Relaxed surfaces of Pd21Ge8 (I41/a)

Miller indices refer to the conventional cell with roughly a = 13.1 Å, c = 10.0 Å. A slab's termination, or an adsorbate's site, needn't be the most stable one. Unless it was free, the lattice is the bulk crystal's, which may come from another functional.

A (100) slab with CO added as an adsorbate (1 C, 32 Ge, 1 O and 84 Pd atoms), relaxed in RPBE with the first 78 atoms held:
118
Lattice="10.2282 0 0 0 13.3807 0 0 0 26.6197" pbc="T T F"
Ge 5.817 4.559 6.079
Pd 1.497 6.568 6.122
Ge 4.412 11.249 6.079
Pd 8.731 13.258 6.122
Pd 1.049 3.679 6.264
Pd 9.179 10.37 6.264
Pd 1.097 0.809 6.419
Pd 9.131 7.5 6.419
Pd 6.755 2.154 6.526
Pd 8.297 4.658 6.462
Pd 3.474 8.845 6.526
Pd 1.932 11.348 6.462
Ge 9.29 2.215 6.934
Pd 3.981 5.978 6.938
Ge 0.939 8.906 6.934
Pd 6.248 12.669 6.938
Pd 3.896 3.081 6.99
Pd 6.332 9.771 6.99
Pd 3.698 0.257 7.196
Pd 6.53 6.947 7.196
Ge 2.231 4.627 8.217
Ge 7.997 11.318 8.217
Ge 5.395 1.648 8.564
Pd 6.068 4.372 8.556
Ge 8.469 6.147 8.578
Ge 4.833 8.338 8.564
Pd 4.16 11.063 8.556
Ge 1.76 12.837 8.578
Pd 9.905 4.069 8.68
Pd 0.762 6.648 8.743
Pd 0.323 10.76 8.68
Pd 9.466 13.339 8.743
Pd 1.574 1.997 8.917
Pd 8.655 8.688 8.917
Pd 7.903 2.145 9.176
Pd 2.325 8.835 9.176
Pd 3.726 6.287 9.691
Pd 6.503 12.977 9.691
Pd 3.836 3.345 9.89
Pd 6.393 10.036 9.89
Pd 3.726 0.404 10.09
Pd 6.503 7.094 10.09
Pd 7.903 4.545 10.605
Pd 2.325 11.236 10.605
Pd 1.571 4.784 10.98
Pd 8.657 11.474 10.98
Pd 0.74 0.046 11.119
Pd 9.996 2.631 11.091
Pd 9.488 6.736 11.119
Pd 0.232 9.321 11.091
Ge 8.412 0.622 11.185
Ge 5.414 4.994 11.163
Ge 1.816 7.312 11.185
Ge 4.814 11.684 11.163
Pd 6.1 2.255 11.329
Pd 4.128 8.946 11.329
Ge 2.257 2.073 11.539
Ge 7.971 8.763 11.539
Ge 9.487 4.64 12.614
Pd 3.719 6.327 12.58
Ge 0.741 11.33 12.614
Pd 6.509 13.018 12.58
Pd 3.945 3.545 12.832
Pd 6.283 10.235 12.832
Pd 3.952 0.655 12.873
Pd 6.276 7.346 12.873
Pd 6.931 4.574 13.19
Pd 3.297 11.264 13.19
Pd 8.411 2.117 13.282
Pd 1.817 8.807 13.282
Pd 1.169 3.146 13.639
Pd 1.162 6.035 13.599
Pd 9.06 9.836 13.639
Pd 9.066 12.725 13.599
Pd 1.395 0.363 13.891
Ge 5.855 2.05 13.857
Pd 8.833 7.053 13.891
Ge 4.373 8.741 13.857
Ge 2.852 4.614 14.933
Ge 7.345 11.341 14.91
Pd 9.167 4.398 15.135
Pd 1.058 11.087 15.134
Pd 4.395 6.603 15.29
Ge 0.282 8.352 15.346
Pd 5.826 13.336 15.299
Ge 9.939 1.652 15.365
Pd 3.505 1.934 15.406
Pd 5.422 4.015 15.431
Ge 6.969 6.047 15.35
Pd 6.667 8.602 15.41
Pd 4.819 10.742 15.434
Ge 3.249 12.744 15.355
Pd 2.828 8.826 15.836
Pd 7.48 2.129 15.875
Pd 1.347 6.273 16.466
Pd 8.888 10.065 16.548
Pd 8.863 12.955 16.477
Pd 1.244 3.345 16.604
Pd 1.406 0.443 16.927
Pd 8.802 7.169 16.931
Pd 7.418 4.58 17.392
Pd 2.797 11.264 17.407
Pd 3.637 4.749 17.476
Pd 6.551 11.468 17.513
Ge 9.814 4.9 17.644
Pd 4.345 0.106 17.668
Pd 5.861 6.8 17.671
Ge 0.379 11.536 17.655
Ge 6.906 0.569 17.844
Ge 3.316 7.248 17.804
Pd 0.956 8.973 17.806
Pd 5.542 2.639 17.895
Pd 4.659 9.333 17.912
Ge 3.078 2.233 17.97
Ge 7.12 8.942 17.977
Pd 9.118 2.183 18.12
C 9.462 2.082 20.022
O 9.652 2.021 21.159

A (101) slab (16 Ge and 42 Pd atoms), relaxed in RPBE with the first 26 atoms held:
58
Lattice="10.7553 0 0 2.4317 10.4768 0 0 0 22.2257" pbc="T T F"
Pd 2.648 4.843 9.699
Pd 8.343 2.101 9.765
Pd 6.574 4.386 9.784
Pd 8.584 6.879 9.779
Pd 12.241 10.189 9.792
Ge 4.092 9.177 10.048
Pd 10.914 3.486 10.2
Ge 5.82 1.976 10.321
Pd 4.735 6.465 10.497
Ge 11.081 8.009 10.457
Pd 9.264 9.795 10.527
Pd 6.532 8.549 10.568
Pd 1.287 1.081 10.955
Pd 3.576 2.782 11.271
Pd 8.786 4.545 11.699
Pd 11.518 5.791 11.658
Pd 2.56 7.875 11.729
Ge 6.97 6.331 11.769
Ge 9.799 1.888 11.904
Pd 4.705 0.378 12.026
Ge 3.203 5.163 12.178
Pd 5.81 4.152 12.434
Pd 9.466 7.462 12.447
Pd 11.477 9.955 12.442
Pd 7.276 1.763 12.461
Pd 4.648 9.498 12.526
Pd 7.424 3.145 7.357
Pd 7.126 6.103 7.598
Ge 8.778 0.617 7.661
Pd 10.345 2.533 7.707
Pd 1.123 0.141 8.017
Pd 5.248 8.182 8.027
Pd 6.262 0.672 8.096
Ge 4.701 5.626 8.142
Pd 10.333 8.727 8.099
Ge 7.725 8.77 8.269
Pd 4.534 3.082 8.352
Ge 8.97 4.538 8.744
Ge 2.045 2.425 8.799
Pd 10.998 5.971 8.815
Pd 2.532 7.63 8.819
Pd 3.689 0.496 9.269
Pd 1.174 3.368 12.957
Ge 2.819 1.439 13.427
Pd 4.764 6.71 13.407
Pd 7.052 8.37 13.411
Ge 9.08 9.803 13.482
Pd 0.33 0.782 13.873
Ge 10.325 5.57 13.957
Pd 9.357 3.192 14.129
Pd 7.717 5.613 14.126
Ge 2.595 8.714 14.084
Pd 3.74 3.723 14.209
Pd 2.048 6.159 14.199
Pd 5.274 1.331 14.519
Ge 6.841 3.247 14.565
Pd 10.925 8.238 14.627
Pd 8.194 0.719 14.868

A (101) slab (16 Ge and 42 Pd atoms), relaxed in RPBE with the first 30 atoms held:
58
Lattice="10.7553 0 0 2.4317 10.4768 0 0 0 22.2257" pbc="T T F"
Pd 7.424 3.145 6.107
Pd 7.126 6.103 6.348
Ge 8.778 0.617 6.411
Pd 10.345 2.533 6.457
Pd 1.123 0.141 6.767
Pd 6.262 0.672 6.846
Pd 5.248 8.182 6.777
Pd 10.333 8.727 6.849
Ge 4.701 5.626 6.892
Ge 7.725 8.77 7.019
Pd 4.534 3.082 7.102
Ge 2.045 2.425 7.549
Ge 8.97 4.538 7.494
Pd 10.998 5.971 7.565
Pd 2.532 7.63 7.569
Pd 3.689 0.496 8.019
Pd 2.648 4.843 8.449
Pd 8.343 2.101 8.515
Pd 6.574 4.386 8.534
Pd 8.584 6.879 8.529
Pd 12.241 10.189 8.542
Ge 4.092 9.177 8.798
Pd 10.914 3.486 8.95
Ge 5.82 1.976 9.071
Pd 4.735 6.465 9.247
Ge 11.081 8.009 9.207
Pd 6.532 8.549 9.318
Pd 9.264 9.795 9.277
Pd 1.287 1.081 9.705
Pd 3.576 2.782 10.021
Pd 8.757 4.564 10.361
Pd 11.475 5.814 10.356
Pd 2.603 7.893 10.469
Ge 6.978 6.412 10.599
Ge 9.819 1.933 10.67
Pd 4.663 0.369 10.809
Ge 3.195 5.152 10.913
Pd 7.299 1.779 11.121
Pd 9.377 7.476 11.133
Pd 5.805 4.207 11.184
Pd 11.464 9.934 11.2
Pd 4.609 9.54 11.464
Pd 1.196 3.412 11.695
Ge 2.803 1.476 12.209
Pd 4.77 6.711 12.155
Ge 9.063 9.831 12.212
Pd 7.03 8.41 12.252
Pd 0.275 0.852 12.646
Ge 10.323 5.638 12.694
Pd 9.373 3.259 12.846
Ge 2.495 8.769 12.834
Pd 7.733 5.631 12.892
Pd 2.042 6.216 12.9
Pd 3.742 3.759 12.971
Pd 5.282 1.373 13.253
Ge 6.871 3.255 13.276
Pd 10.819 8.219 13.354
Pd 8.178 0.789 13.573

A (101) slab with O added as an adsorbate (16 Ge, 1 O and 42 Pd atoms), relaxed in RPBE with the first 30 atoms held:
59
Lattice="10.7553 0 0 2.4317 10.4768 0 0 0 22.2257" pbc="T T F"
Pd 7.424 3.145 6.107
Pd 7.126 6.103 6.348
Ge 8.778 0.617 6.411
Pd 10.345 2.533 6.457
Pd 1.123 0.141 6.767
Pd 6.262 0.672 6.846
Pd 5.248 8.182 6.777
Pd 10.333 8.727 6.849
Ge 4.701 5.626 6.892
Ge 7.725 8.77 7.019
Pd 4.534 3.082 7.102
Ge 2.045 2.425 7.549
Ge 8.97 4.538 7.494
Pd 10.998 5.971 7.565
Pd 2.532 7.63 7.569
Pd 3.689 0.496 8.019
Pd 2.648 4.843 8.449
Pd 8.343 2.101 8.515
Pd 6.574 4.386 8.534
Pd 8.584 6.879 8.529
Pd 12.241 10.189 8.542
Ge 4.092 9.177 8.798
Pd 10.914 3.486 8.95
Ge 5.82 1.976 9.071
Pd 4.735 6.465 9.247
Ge 11.081 8.009 9.207
Pd 6.532 8.549 9.318
Pd 9.264 9.795 9.277
Pd 1.287 1.081 9.705
Pd 3.576 2.782 10.021
Pd 8.754 4.56 10.352
Pd 11.511 5.791 10.404
Pd 2.612 7.891 10.453
Ge 9.811 1.897 10.641
Ge 6.991 6.411 10.577
Pd 4.668 0.373 10.793
Ge 3.213 5.146 10.941
Pd 7.269 1.739 11.129
Pd 5.78 4.195 11.131
Pd 9.434 7.429 11.208
Pd 11.472 9.925 11.192
Pd 4.63 9.549 11.429
Pd 1.18 3.396 11.724
Pd 4.812 6.73 12.136
Ge 2.82 1.464 12.225
Pd 7.043 8.413 12.203
Ge 9.092 9.785 12.211
Pd 0.284 0.859 12.65
Ge 10.227 5.424 12.66
Pd 9.255 3.146 12.816
Ge 2.587 8.813 12.784
Pd 7.63 5.562 12.87
Pd 3.809 3.712 12.983
Pd 2.214 6.277 12.96
Pd 5.239 1.232 13.301
Ge 6.712 3.204 13.263
Pd 10.963 8.316 13.408
Pd 8.148 0.723 13.597
O 11.037 6.207 14.075

A (101) slab with O added as an adsorbate (16 Ge, 1 O and 42 Pd atoms), relaxed in RPBE with the first 30 atoms held:
59
Lattice="10.7553 0 0 2.4317 10.4768 0 0 0 22.2257" pbc="T T F"
Pd 7.424 3.145 6.107
Pd 7.126 6.103 6.348
Ge 8.778 0.617 6.411
Pd 10.345 2.533 6.457
Pd 1.123 0.141 6.767
Pd 6.262 0.672 6.846
Pd 5.248 8.182 6.777
Pd 10.333 8.727 6.849
Ge 4.701 5.626 6.892
Ge 7.725 8.77 7.019
Pd 4.534 3.082 7.102
Ge 2.045 2.425 7.549
Ge 8.97 4.538 7.494
Pd 10.998 5.971 7.565
Pd 2.532 7.63 7.569
Pd 3.689 0.496 8.019
Pd 2.648 4.843 8.449
Pd 8.343 2.101 8.515
Pd 6.574 4.386 8.534
Pd 8.584 6.879 8.529
Pd 12.241 10.189 8.542
Ge 4.092 9.177 8.798
Pd 10.914 3.486 8.95
Ge 5.82 1.976 9.071
Pd 4.735 6.465 9.247
Ge 11.081 8.009 9.207
Pd 6.532 8.549 9.318
Pd 9.264 9.795 9.277
Pd 1.287 1.081 9.705
Pd 3.576 2.782 10.021
Pd 8.749 4.567 10.349
Pd 11.477 5.821 10.338
Pd 2.613 7.861 10.535
Ge 9.805 1.875 10.627
Ge 6.942 6.416 10.607
Pd 4.677 0.362 10.805
Ge 3.19 5.136 10.941
Pd 7.296 1.711 11.134
Pd 5.812 4.173 11.147
Pd 9.328 7.467 11.104
Pd 11.472 9.875 11.256
Pd 4.647 9.54 11.445
Pd 1.221 3.431 11.699
Ge 2.836 1.47 12.218
Pd 4.77 6.664 12.163
Pd 7.008 8.399 12.283
Ge 9.082 9.738 12.292
Pd 0.307 0.919 12.644
Ge 10.24 5.543 12.573
Pd 9.306 3.191 12.797
Ge 2.631 8.918 12.836
Pd 7.672 5.577 12.89
Pd 3.836 3.681 12.995
Pd 1.961 5.985 12.974
Pd 5.282 1.231 13.299
Ge 6.778 3.192 13.262
Pd 10.739 8.034 13.341
Pd 8.182 0.736 13.605
O 2.116 7.879 14.199

A (101) slab with CO added as an adsorbate (1 C, 16 Ge, 1 O and 42 Pd atoms), relaxed in RPBE with the first 30 atoms held:
60
Lattice="10.7553 0 0 2.4317 10.4768 0 0 0 22.2257" pbc="T T F"
Pd 7.424 3.145 6.107
Pd 7.126 6.103 6.348
Ge 8.778 0.617 6.411
Pd 10.345 2.533 6.457
Pd 1.123 0.141 6.767
Pd 6.262 0.672 6.846
Pd 5.248 8.182 6.777
Pd 10.333 8.727 6.849
Ge 4.701 5.626 6.892
Ge 7.725 8.77 7.019
Pd 4.534 3.082 7.102
Ge 2.045 2.425 7.549
Ge 8.97 4.538 7.494
Pd 10.998 5.971 7.565
Pd 2.532 7.63 7.569
Pd 3.689 0.496 8.019
Pd 2.648 4.843 8.449
Pd 8.343 2.101 8.515
Pd 6.574 4.386 8.534
Pd 8.584 6.879 8.529
Pd 12.241 10.189 8.542
Ge 4.092 9.177 8.798
Pd 10.914 3.486 8.95
Ge 5.82 1.976 9.071
Pd 4.735 6.465 9.247
Ge 11.081 8.009 9.207
Pd 6.532 8.549 9.318
Pd 9.264 9.795 9.277
Pd 1.287 1.081 9.705
Pd 3.576 2.782 10.021
Pd 8.753 4.556 10.362
Pd 11.435 5.825 10.356
Pd 2.596 7.875 10.473
Ge 6.98 6.396 10.556
Ge 9.814 1.94 10.665
Pd 4.669 0.351 10.807
Ge 3.202 5.177 10.927
Pd 7.292 1.788 11.125
Pd 9.288 7.508 11.127
Pd 5.782 4.211 11.154
Pd 11.446 9.937 11.185
Pd 4.609 9.542 11.442
Pd 1.191 3.435 11.704
Ge 2.796 1.476 12.191
Pd 4.837 6.735 12.248
Ge 9.051 9.853 12.194
Pd 7.007 8.425 12.511
Pd 0.264 0.864 12.634
Ge 10.299 5.646 12.67
Pd 9.344 3.261 12.843
Ge 2.399 8.801 12.818
Pd 7.716 5.622 12.883
Pd 2.023 6.239 12.895
Pd 3.752 3.747 12.968
Pd 5.259 1.339 13.27
Ge 6.81 3.257 13.261
Pd 10.742 8.206 13.345
Pd 8.17 0.784 13.57
C 5.682 7.695 13.885
O 5.501 7.795 15.04

A (101) slab with CO added as an adsorbate (1 C, 16 Ge, 1 O and 42 Pd atoms), relaxed in RPBE with the first 30 atoms held:
60
Lattice="10.7553 0 0 2.4317 10.4768 0 0 0 22.2257" pbc="T T F"
Pd 7.424 3.145 6.107
Pd 7.126 6.103 6.348
Ge 8.778 0.617 6.411
Pd 10.345 2.533 6.457
Pd 1.123 0.141 6.767
Pd 6.262 0.672 6.846
Pd 5.248 8.182 6.777
Pd 10.333 8.727 6.849
Ge 4.701 5.626 6.892
Ge 7.725 8.77 7.019
Pd 4.534 3.082 7.102
Ge 2.045 2.425 7.549
Ge 8.97 4.538 7.494
Pd 10.998 5.971 7.565
Pd 2.532 7.63 7.569
Pd 3.689 0.496 8.019
Pd 2.648 4.843 8.449
Pd 8.343 2.101 8.515
Pd 6.574 4.386 8.534
Pd 8.584 6.879 8.529
Pd 12.241 10.189 8.542
Ge 4.092 9.177 8.798
Pd 10.914 3.486 8.95
Ge 5.82 1.976 9.071
Pd 4.735 6.465 9.247
Ge 11.081 8.009 9.207
Pd 6.532 8.549 9.318
Pd 9.264 9.795 9.277
Pd 1.287 1.081 9.705
Pd 3.576 2.782 10.021
Pd 8.748 4.57 10.346
Pd 11.462 5.811 10.406
Pd 2.586 7.865 10.486
Ge 6.954 6.398 10.601
Ge 9.819 1.929 10.662
Pd 4.67 0.357 10.804
Ge 3.181 5.165 10.894
Pd 7.305 1.771 11.109
Pd 9.357 7.503 11.123
Pd 5.792 4.157 11.22
Pd 11.447 9.932 11.198
Pd 4.598 9.522 11.454
Pd 1.24 3.364 11.655
Pd 4.816 6.687 12.146
Ge 2.794 1.446 12.188
Pd 7.031 8.418 12.259
Ge 9.044 9.86 12.262
Pd 0.26 0.853 12.651
Ge 10.315 5.703 12.715
Pd 9.438 3.3 12.822
Ge 2.466 8.802 12.826
Pd 7.746 5.644 12.888
Pd 2.085 6.227 13.016
Pd 3.679 3.921 13.14
Pd 5.234 1.532 13.178
Ge 6.97 3.262 13.286
Pd 10.803 8.227 13.352
Pd 8.164 0.851 13.571
C 2.905 5.175 14.579
O 2.969 5.161 15.749

A (101) slab with CO added as an adsorbate (1 C, 16 Ge, 1 O and 42 Pd atoms), relaxed in RPBE with the first 30 atoms held:
60
Lattice="10.7553 0 0 2.4317 10.4768 0 0 0 22.2257" pbc="T T F"
Pd 7.424 3.145 6.107
Pd 7.126 6.103 6.348
Ge 8.778 0.617 6.411
Pd 10.345 2.533 6.457
Pd 1.123 0.141 6.767
Pd 6.262 0.672 6.846
Pd 5.248 8.182 6.777
Pd 10.333 8.727 6.849
Ge 4.701 5.626 6.892
Ge 7.725 8.77 7.019
Pd 4.534 3.082 7.102
Ge 2.045 2.425 7.549
Ge 8.97 4.538 7.494
Pd 10.998 5.971 7.565
Pd 2.532 7.63 7.569
Pd 3.689 0.496 8.019
Pd 2.648 4.843 8.449
Pd 8.343 2.101 8.515
Pd 6.574 4.386 8.534
Pd 8.584 6.879 8.529
Pd 12.241 10.189 8.542
Ge 4.092 9.177 8.798
Pd 10.914 3.486 8.95
Ge 5.82 1.976 9.071
Pd 4.735 6.465 9.247
Ge 11.081 8.009 9.207
Pd 6.532 8.549 9.318
Pd 9.264 9.795 9.277
Pd 1.287 1.081 9.705
Pd 3.576 2.782 10.021
Pd 11.475 5.818 10.358
Pd 8.779 4.498 10.454
Pd 2.612 7.896 10.463
Ge 6.991 6.404 10.585
Ge 9.809 1.934 10.662
Pd 4.656 0.363 10.801
Ge 3.199 5.147 10.911
Pd 7.294 1.773 11.117
Pd 9.368 7.485 11.126
Pd 5.797 4.218 11.17
Pd 11.48 9.935 11.205
Pd 4.573 9.58 11.531
Pd 1.188 3.394 11.669
Pd 4.768 6.728 12.15
Ge 2.828 1.485 12.219
Pd 7.025 8.42 12.229
Ge 9.081 9.832 12.242
Ge 10.318 5.667 12.694
Pd 0.259 0.881 12.798
Ge 2.514 8.724 12.845
Pd 7.729 5.642 12.895
Pd 2.048 6.182 12.903
Pd 9.432 3.283 13.03
Pd 3.752 3.751 12.975
Pd 5.33 1.373 13.236
Ge 6.836 3.305 13.267
Pd 10.837 8.206 13.337
Pd 8.25 0.86 13.622
C 9.98 1.77 14.477
O 10.349 1.836 15.598

A (301) slab (32 Ge and 84 Pd atoms), relaxed in RPBE:
116
Lattice="13.3807 0 0 6.6904 16.7376 0 0 0 22.1843" pbc="T T F"
Pd 6.435 0.069 7.237
Pd 11.242 12.511 7.182
Pd 9.021 1.925 7.347
Pd 3.376 2.944 7.526
Pd 6.275 2.983 7.558
Pd 8.664 7.994 7.632
Pd 9.065 14.449 7.591
Ge 6.173 7.989 7.653
Ge 11.37 7.287 7.837
Ge 11.587 14.905 7.841
Pd 4.129 9.437 7.961
Pd 10.73 9.807 8.039
Pd 12.668 5.141 8.066
Pd 13.357 8.797 8.14
Ge 18.229 15.336 8.131
Pd 15.722 15.935 8.133
Ge 11.16 3.181 8.229
Pd 9.781 5.338 8.203
Pd 6.901 5.644 8.157
Pd 13.794 13.581 8.273
Pd 6.75 10.298 8.441
Pd 6.34 13.333 8.507
Pd 8.91 11.894 8.614
Ge 12.781 11.22 8.677
Pd 16.717 13.396 8.683
Pd 15.327 5.792 8.817
Pd 15.281 10.958 8.836
Ge 2.142 1.303 8.934
Ge 4.624 4.568 8.905
Ge 15.553 8.266 9.113
Pd 11.18 0.874 9.171
Ge 7.343 1.419 9.171
Pd 7.076 16.148 9.192
Pd 4.492 7.066 9.347
Ge 4.728 11.456 9.404
Pd 4.786 1.657 9.617
Pd 13.394 2.536 9.588
Pd 10.046 15.931 9.667
Ge 8.8 9.737 9.839
Pd 12.955 15.875 9.819
Pd 9.203 2.962 9.866
Pd 11.203 13.172 9.892
Pd 7.263 7.654 10.042
Ge 8.298 13.959 10.031
Pd 10.16 7.583 10.071
Pd 2.626 3.465 10.23
Pd 12.895 6.954 10.184
Pd 6.612 3.882 10.385
Ge 8.644 5.437 10.427
Ge 14.993 14.358 10.36
Pd 11.487 4.481 10.675
Pd 11.302 10.302 10.74
Pd 17.91 15.142 10.712
Pd 8.908 0.123 10.759
Pd 16.934 9.623 10.837
Ge 14.021 4.789 10.854
Pd 13.731 12.142 10.903
Pd 14.037 9.392 10.953
Pd 6.034 12.694 11.232
Ge 12.74 0.559 11.33
Pd 6.34 9.944 11.282
Pd 16.517 12.464 11.347
Pd 4.473 5.225 11.425
Pd 8.769 11.785 11.445
Pd 1.894 0.868 11.509
Pd 15.542 6.944 11.472
Pd 6.769 1.466 11.799
Ge 5.078 7.728 11.825
Ge 11.427 16.649 11.757
Pd 10.754 1.883 11.955
Pd 7.176 15.132 12.001
Pd 12.808 14.432 12.142
Pd 9.911 14.504 12.113
Ge 11.773 8.127 12.154
Pd 4.178 2.386 12.319
Pd 8.868 8.914 12.292
Ge 11.271 12.349 12.345
Pd 7.116 6.211 12.366
Pd 10.025 6.155 12.517
Pd 13.367 2.813 12.597
Pd 8.595 3.691 12.568
Ge 15.343 10.63 12.78
Pd 15.579 15.02 12.837
Ge 6.038 3.93 13.014
Pd 2.201 4.475 13.014
Pd 12.995 5.938 12.993
Ge 17.899 13.821 13.072
Ge 8.757 0.781 13.279
Ge 11.239 4.045 13.25
Pd 4.79 11.128 13.348
Pd 18.125 16.295 13.367
Pd 16.735 8.69 13.501
Ge 7.29 10.866 13.507
Pd 11.161 10.192 13.57
Pd 13.731 8.753 13.678
Pd 13.321 11.788 13.743
Pd 6.277 8.505 13.912
Pd 3.6 0.01 13.981
Ge 2.221 2.168 13.955
Pd 6.714 13.289 14.045
Pd 13.17 16.442 14.027
Pd 0.713 0.208 14.119
Pd 4.349 6.151 14.051
Ge 15.223 6.75 14.053
Pd 9.341 12.279 14.145
Pd 15.942 12.65 14.223
Ge 8.484 7.181 14.343
Ge 8.701 14.799 14.348
Ge 13.898 14.097 14.532
Pd 7.106 2.366 14.626
Pd 11.006 7.637 14.593
Pd 11.407 14.092 14.553
Pd 10.005 2.405 14.659
Pd 4.36 3.423 14.838
Pd 6.946 5.28 14.947
Pd 8.829 9.575 15.002

A (301) slab with O added as an adsorbate (32 Ge, 1 O and 84 Pd atoms), relaxed in RPBE with the first 66 atoms held:
117
Lattice="13.3807 0 0 6.6904 16.7376 0 0 0 22.1843" pbc="T T F"
Pd 11.242 12.511 5.932
Pd 6.435 0.069 5.987
Pd 9.021 1.925 6.097
Pd 3.376 2.944 6.276
Pd 6.275 2.983 6.308
Pd 9.065 14.449 6.341
Ge 6.173 7.989 6.403
Pd 8.664 7.994 6.382
Ge 11.37 7.287 6.587
Ge 11.587 14.905 6.591
Pd 4.129 9.437 6.711
Pd 12.668 5.141 6.816
Pd 10.73 9.807 6.789
Pd 6.901 5.644 6.907
Pd 13.357 8.797 6.89
Ge 18.229 15.336 6.881
Pd 15.722 15.935 6.883
Ge 11.16 3.181 6.979
Pd 9.781 5.338 6.953
Pd 13.794 13.581 7.023
Pd 6.75 10.298 7.191
Pd 6.34 13.333 7.257
Ge 12.781 11.22 7.427
Pd 8.91 11.894 7.364
Pd 16.717 13.396 7.433
Pd 15.327 5.792 7.567
Pd 15.281 10.958 7.586
Ge 2.142 1.303 7.684
Ge 4.624 4.568 7.655
Pd 11.18 0.874 7.921
Ge 7.343 1.419 7.921
Ge 15.553 8.266 7.863
Pd 7.076 16.148 7.942
Pd 4.492 7.066 8.097
Ge 4.728 11.456 8.154
Pd 13.394 2.536 8.338
Pd 4.786 1.657 8.367
Pd 10.046 15.931 8.417
Pd 9.203 2.962 8.616
Ge 8.8 9.737 8.589
Pd 11.203 13.172 8.642
Pd 12.955 15.875 8.569
Pd 10.16 7.583 8.821
Pd 7.263 7.654 8.792
Ge 8.298 13.959 8.781
Pd 12.895 6.954 8.934
Pd 2.626 3.465 8.98
Pd 6.612 3.882 9.135
Ge 14.993 14.358 9.11
Ge 8.644 5.437 9.177
Pd 11.487 4.481 9.425
Pd 8.908 0.123 9.509
Pd 11.302 10.302 9.49
Pd 17.91 15.142 9.462
Ge 14.021 4.789 9.604
Pd 16.934 9.623 9.587
Pd 14.037 9.392 9.703
Pd 13.731 12.142 9.653
Pd 6.34 9.944 10.032
Pd 6.034 12.694 9.982
Ge 12.74 0.559 10.08
Pd 16.517 12.464 10.097
Pd 4.473 5.225 10.175
Pd 15.542 6.944 10.222
Pd 8.769 11.785 10.195
Pd 1.894 0.868 10.259
Pd 6.774 1.488 10.55
Ge 11.456 16.649 10.529
Ge 5.071 7.736 10.581
Pd 10.756 1.884 10.687
Pd 7.162 15.132 10.752
Ge 11.769 8.132 10.898
Pd 9.903 14.508 10.855
Pd 8.867 8.92 11.043
Pd 12.822 14.429 10.954
Pd 4.178 2.404 11.063
Pd 7.115 6.214 11.111
Ge 11.284 12.374 11.097
Pd 13.356 2.828 11.339
Pd 8.609 3.697 11.315
Pd 10.023 6.163 11.269
Ge 15.31 10.654 11.52
Pd 15.574 15.019 11.619
Pd 12.984 5.949 11.744
Ge 6.048 3.937 11.766
Pd 2.191 4.498 11.764
Ge 17.908 13.84 11.802
Ge 8.725 0.768 12.038
Ge 11.228 4.047 11.993
Pd 4.812 11.122 12.086
Pd 18.099 16.314 12.115
Pd 16.714 8.718 12.245
Pd 11.164 10.202 12.303
Ge 7.306 10.879 12.253
Pd 13.717 8.772 12.428
Pd 13.31 11.839 12.54
Pd 3.528 0.082 12.7
Ge 2.178 2.199 12.69
Pd 6.272 8.509 12.666
Pd 13.105 16.555 12.732
Pd 4.322 6.182 12.792
Ge 15.203 6.775 12.803
Pd 6.706 13.298 12.807
Pd 0.667 0.227 12.855
Pd 9.351 12.298 12.877
Pd 16.019 12.604 12.983
Ge 8.483 7.194 13.09
Ge 8.687 14.82 13.083
Pd 11.006 7.652 13.339
Pd 11.265 14.252 13.34
Pd 7.136 2.446 13.405
Pd 10.038 2.362 13.389
Ge 14.062 14.053 13.411
Pd 4.343 3.456 13.571
Pd 6.893 5.346 13.706
Pd 8.833 9.587 13.747
O 13.026 15.028 14.482
